Ca2LuRuO6 (C2/m)

This crystal was modelled from Sr2ScRuO6 (C2/m; itself a constructed crystal) by replacing Sr by Ca, then replacing Sc by Lu.

Method
VASP relaxed the cell in HSE06, with PBE PAW potentials (O, Ca_sv, Ru_pv, Lu), a 520 eV cutoff, Gaussian smearing of 0.1 eV, 25% exact exchange screened at 0.2 1/Å, and energies, forces and stresses corrected to twice the k-points along each axis by r2SCAN's change. A copy was also relaxed with r2SCAN (VASP) and the machine-learned potential SevenNet-0.

Computing times, on virtual CPUs of a shared Intel Xeon server
Method | k-points | One run
HSE06 (VASP) | 2×2×2 | not given
r2SCAN (VASP) | 7×7×7 | not given
v2-sregTM (VASP) | 7×7×7 | not given
SevenNet-0 | n/a | under 1 s on 1 CPU
PBEsol+DMFT (w2dynamics) | 8×8×8 | 28 min on 8 CPUs
One run is the wall time to compute the 10-atom cell from scratch, at fixed geometry with those k-points, plus any analysis of its bands, orbitals and charges, which differs between methods. Semilocal runs correct the energies, forces and stresses of HSE06 (VASP) for a coarse k-mesh, and a single run's time leaves them out. DMFT's k-points and times are for primitive cells, which can have fewer atoms, and one run covers its bands and all the iterations of its loop.

A machine-learned potential finds that this structure, once disturbed, distorts and gains at least 22 meV per atom. The HSE06 k-mesh is coarse, which can put its gap about 0.1 eV off. The spins were started parallel, and another order may lie lower.

Structure
The crystal is monoclinic (C2/m). Its primitive cell in POSCAR format:
Ca2LuRuO6
1.0
4.8071 -2.8299 0.038
4.8071 2.8299 0.038
-3.2104 0 4.6202
O Lu Ca Ru
6 1 2 1
Direct
0.2692 0.2692 0.1591
0.7308 0.7308 0.8409
0.8005 0.3231 0.3288
0.1995 0.6769 0.6712
0.6769 0.1995 0.6712
0.3231 0.8005 0.3288
0 0 0
0.2472 0.2472 0.7228
0.7528 0.7528 0.2772
0.5 0.5 0.5

Properties
Property | HSE06 | r2SCAN | SevenNet-0
Band gap (eV) | 2.12 | 0.84 | n/a
Formation energy (eV/atom) | −2.569 | −2.749 | −2.501
Spin moment per atom (μB) | 0.30 | 0.30 | n/a
Volume per atom (Å³) | 12.64 | 12.68 | 12.92

In HSE06 the conduction edge is mainly Ru d. Local-orbital vdW-DF-C09 in the program SIESTA disagrees on the band gap, giving 0.00 eV. PBEsol in the program VASP disagrees on the band gap, giving 0.00 eV. Dynamical mean-field theory (PBEsol+DMFT in w2dynamics; U = 4.8 eV and J = 0.62 eV on Ru d; a static U of 8 eV on O p; no 4f states) describes the paramagnet at 600 K. Such results depend on U and J, and a gap is typically 0.6 eV off. The paramagnet is an insulator, whose states are 53% Ru d just below the gap and 76% just above. It has a gap of about 0.9 eV and unscreened d moments of up to 2.4 μB.

Stability
At 0 K, SevenNet-0 finds it unstable, with imaginary vibration in a supercell of 80 atoms (down to 113i cm⁻¹).